Relaxed structures: Fm-3m NaCl(100) on Pa-3 PtP2(110)

6 cells of NaCl(100) on 2 of PtP2(110), with [001] along [001]; the film is strained by +2.9% and −3.0% in the plane and +0.3% along its normal. The learned potential PET-MAD placed the film on the substrate, for up to three pairs of terminations. DFT then relaxed up to 6 Å on each side of the interface, with the rest of the substrate held and the rest of the film rigid, and the same atoms of each slab alone.

The interface (42 Cl, 42 Na, 88 P and 44 Pt atoms), relaxed in r2SCAN+rVV10:
216
Lattice="5.7128 0 0 0 16.1584 0 0 0 56" pbc="T T F"
P 3.558 0.915 7.464
P 3.558 8.994 7.464
P 2.208 4.768 8.176
P 2.208 12.847 8.176
Pt 5.606 0.213 8.431
P 3.589 3.023 8.407
Pt 5.606 8.292 8.431
P 3.589 11.103 8.407
Pt 0.047 3.969 8.463
Pt 0.047 12.048 8.463
P 2.197 0.078 9.067
P 2.197 8.157 9.067
P 5.08 6.109 9.24
P 5.08 14.188 9.24
Pt 2.874 6.041 10.195
Pt 2.874 14.12 10.195
P 0.661 2.872 10.345
P 0.661 10.951 10.345
P 5.058 1.165 10.415
Pt 2.842 2.008 10.442
P 5.058 9.244 10.415
Pt 2.842 10.087 10.442
P 0.617 6.07 11.085
P 0.617 14.149 11.085
P 3.48 4.071 11.432
P 3.48 12.15 11.432
Pt 5.711 4.056 12.308
P 3.477 7.157 12.292
Pt 5.712 8.055 12.334
Pt 5.711 12.135 12.308
P 3.477 15.236 12.292
Pt 5.712 16.134 12.334
P 2.217 0.841 12.367
P 2.217 8.92 12.367
P 2.228 4.04 13.21
P 2.228 12.119 13.21
P 5.085 2.02 13.454
P 5.085 10.099 13.454
Pt 2.856 2.02 14.342
P 5.085 5.171 14.342
Pt 2.856 6.059 14.342
P 0.628 6.947 14.342
Pt 2.856 10.099 14.342
P 5.085 13.251 14.342
Pt 2.856 14.139 14.342
P 0.628 15.027 14.342
P 0.628 2.02 15.23
P 0.628 10.099 15.23
P 3.484 0 15.473
P 3.484 8.079 15.473
Pt 0 0 16.361
P 3.484 3.152 16.361
Pt 0 4.04 16.361
P 2.228 4.928 16.361
Pt 0 8.079 16.361
P 3.484 11.231 16.361
Pt 0 12.119 16.361
P 2.228 13.007 16.361
P 2.228 0 17.25
P 2.228 8.079 17.25
P 5.085 6.059 17.493
P 5.085 14.139 17.493
P 5.085 1.132 18.381
Pt 2.856 2.02 18.381
P 0.628 2.908 18.381
Pt 2.856 6.059 18.381
P 5.085 9.211 18.381
Pt 2.856 10.099 18.381
P 0.628 10.987 18.381
Pt 2.856 14.139 18.381
P 0.628 6.059 19.269
P 0.628 14.139 19.269
P 3.484 4.04 19.513
P 3.484 12.119 19.513
Pt 0 0 20.401
P 2.228 0.888 20.401
Pt 0 4.04 20.401
P 3.484 7.191 20.401
Pt 0 8.079 20.401
P 2.228 8.967 20.401
Pt 0 12.119 20.401
P 3.484 15.27 20.401
P 2.228 4.04 21.289
P 2.228 12.119 21.289
P 5.085 2.02 21.533
P 5.085 10.099 21.533
Pt 2.856 2.02 22.421
P 5.085 5.171 22.421
Pt 2.856 6.059 22.421
P 0.628 6.947 22.421
Pt 2.856 10.099 22.421
P 5.085 13.251 22.421
Pt 2.856 14.139 22.421
P 0.628 15.027 22.421
P 0.628 2.02 23.309
P 0.628 10.099 23.309
P 3.484 0 23.553
P 3.484 8.079 23.553
P 3.495 3.174 24.401
Pt 0.001 4.054 24.441
Pt 0.004 8.058 24.448
P 3.482 11.274 24.398
Pt 5.702 12.145 24.438
P 2.239 4.95 24.467
P 2.224 13.048 24.48
Pt 0.002 16.141 24.465
P 2.23 8.044 25.323
P 2.222 16.133 25.331
P 5.111 6.046 25.662
P 5.078 14.149 25.685
Pt 2.856 2.022 26.349
Pt 2.851 10.101 26.334
P 0.63 10.936 26.341
P 0.636 2.885 26.396
P 5.034 9.234 26.421
P 5.057 1.141 26.472
Pt 2.859 6.074 26.536
Pt 2.816 14.178 26.563
P 0.68 6.019 27.498
P 0.623 14.117 27.538
P 3.531 3.975 27.631
P 3.495 12.061 27.664
Pt 0.002 8.121 28.265
Pt 0.084 11.919 28.297
Pt 5.651 0.126 28.408
P 2.148 1.065 28.391
Pt 0.109 3.846 28.381
P 2.163 9.062 28.353
P 3.574 7.32 28.578
P 3.467 15.436 28.646
P 2.252 3.232 29.262
P 2.17 11.21 29.265
Cl 5.414 4.561 30.939
Cl 0.207 15.498 31.127
Na 5.484 7.319 31.635
Na 3.007 15.389 31.588
Cl 5.62 10.023 31.74
Na 0.038 1.946 31.775
Na 2.742 4.597 31.755
Na 0.162 12.745 31.811
Cl 2.619 7.302 31.933
Na 2.814 10.058 31.903
Cl 3.037 12.813 32.046
Cl 2.947 1.831 32.084
Na 5.674 10.012 34.549
Cl 0.019 1.961 34.58
Cl 2.804 4.621 34.583
Na 2.765 7.331 34.621
Cl 5.613 7.279 34.552
Cl 0.055 12.74 34.611
Na 0.034 15.417 34.632
Cl 2.886 15.407 34.641
Na 2.868 1.916 34.702
Na 5.655 4.632 34.695
Cl 2.819 10.019 34.661
Na 2.903 12.723 34.687
Cl 2.842 1.939 37.417
Na 5.698 1.939 37.417
Na 2.842 4.632 37.417
Cl 5.698 4.632 37.417
Cl 2.842 7.325 37.417
Na 5.698 7.325 37.417
Na 2.842 10.018 37.417
Cl 5.698 10.018 37.417
Cl 2.842 12.711 37.417
Na 5.698 12.711 37.417
Na 2.842 15.404 37.417
Cl 5.698 15.404 37.417
Na 2.842 1.939 40.202
Cl 5.698 1.939 40.202
Cl 2.842 4.632 40.202
Na 5.698 4.632 40.202
Na 2.842 7.325 40.202
Cl 5.698 7.325 40.202
Cl 2.842 10.018 40.202
Na 5.698 10.018 40.202
Na 2.842 12.711 40.202
Cl 5.698 12.711 40.202
Cl 2.842 15.404 40.202
Na 5.698 15.404 40.202
Cl 2.842 1.939 42.987
Na 5.698 1.939 42.987
Na 2.842 4.632 42.987
Cl 5.698 4.632 42.987
Cl 2.842 7.325 42.987
Na 5.698 7.325 42.987
Na 2.842 10.018 42.987
Cl 5.698 10.018 42.987
Cl 2.842 12.711 42.987
Na 5.698 12.711 42.987
Na 2.842 15.404 42.987
Cl 5.698 15.404 42.987
Na 2.856 1.945 45.79
Cl 5.699 1.941 45.757
Na 0 4.638 45.79
Cl 2.843 4.634 45.757
Na 2.856 7.331 45.79
Cl 5.699 7.327 45.757
Na 0 10.024 45.79
Cl 2.843 10.02 45.757
Na 2.856 12.717 45.79
Cl 5.699 12.713 45.757
Na 0 15.41 45.79
Cl 2.843 15.406 45.757
Na 5.705 1.941 48.5
Na 2.848 4.634 48.5
Na 5.705 7.327 48.5
Na 2.848 10.02 48.5
Na 5.705 12.713 48.5
Na 2.848 15.406 48.5
Cl 2.847 1.94 48.606
Cl 5.704 4.633 48.606
Cl 2.847 7.326 48.606
Cl 5.704 10.019 48.606
Cl 2.847 12.712 48.606
Cl 5.704 15.405 48.606

The strained slab of Fm-3m NaCl(100) alone (42 Cl and 42 Na atoms), relaxed in r2SCAN+rVV10:
84
Lattice="5.7128 0 0 0 16.1584 0 0 0 30.24" pbc="T T F"
Cl 2.844 1.938 6.721
Cl 5.701 4.633 6.721
Cl 2.844 7.326 6.722
Cl 5.702 10.017 6.725
Cl 2.846 12.709 6.717
Cl 5.702 15.402 6.727
Na 5.7 1.938 6.83
Na 2.846 4.633 6.828
Na 5.7 7.328 6.832
Na 2.847 10.017 6.829
Na 5.697 12.709 6.831
Na 2.844 15.403 6.831
Na 2.839 1.937 9.524
Na 5.699 4.63 9.521
Na 2.835 7.323 9.532
Na 5.698 10.017 9.524
Na 2.839 12.711 9.522
Na 5.7 15.402 9.531
Cl 5.698 1.937 9.562
Cl 2.843 4.631 9.562
Cl 5.697 7.323 9.567
Cl 2.842 10.016 9.566
Cl 5.698 12.708 9.562
Cl 2.843 15.401 9.565
Cl 2.84 1.936 12.334
Na 5.697 1.936 12.334
Na 2.84 4.629 12.334
Cl 5.697 4.629 12.334
Cl 2.84 7.322 12.334
Na 5.697 7.322 12.334
Na 2.84 10.015 12.334
Cl 5.697 10.015 12.334
Cl 2.84 12.709 12.334
Na 5.697 12.709 12.334
Na 2.84 15.402 12.334
Cl 5.697 15.402 12.334
Na 2.84 1.936 15.119
Cl 5.697 1.936 15.119
Cl 2.84 4.629 15.119
Na 5.697 4.629 15.119
Na 2.84 7.322 15.119
Cl 5.697 7.322 15.119
Cl 2.84 10.015 15.119
Na 5.697 10.015 15.119
Na 2.84 12.709 15.119
Cl 5.697 12.709 15.119
Cl 2.84 15.402 15.119
Na 5.697 15.402 15.119
Cl 2.84 1.936 17.903
Na 5.697 1.936 17.903
Na 2.84 4.629 17.903
Cl 5.697 4.629 17.903
Cl 2.84 7.322 17.903
Na 5.697 7.322 17.903
Na 2.84 10.015 17.903
Cl 5.697 10.015 17.903
Cl 2.84 12.709 17.903
Na 5.697 12.709 17.903
Na 2.84 15.402 17.903
Cl 5.697 15.402 17.903
Na 2.855 1.942 20.706
Cl 5.698 1.938 20.674
Cl 2.842 4.632 20.674
Na 5.711 4.635 20.706
Na 2.855 7.329 20.706
Cl 5.698 7.325 20.674
Cl 2.842 10.018 20.674
Na 5.711 10.022 20.706
Na 2.855 12.715 20.706
Cl 5.698 12.711 20.674
Cl 2.842 15.404 20.674
Na 5.711 15.408 20.706
Na 5.703 1.938 23.416
Na 2.847 4.632 23.416
Na 5.703 7.325 23.416
Na 2.847 10.018 23.416
Na 5.703 12.711 23.416
Na 2.847 15.404 23.416
Cl 2.846 1.937 23.523
Cl 5.702 4.63 23.523
Cl 2.846 7.324 23.523
Cl 5.702 10.016 23.523
Cl 2.846 12.71 23.523
Cl 5.702 15.403 23.523
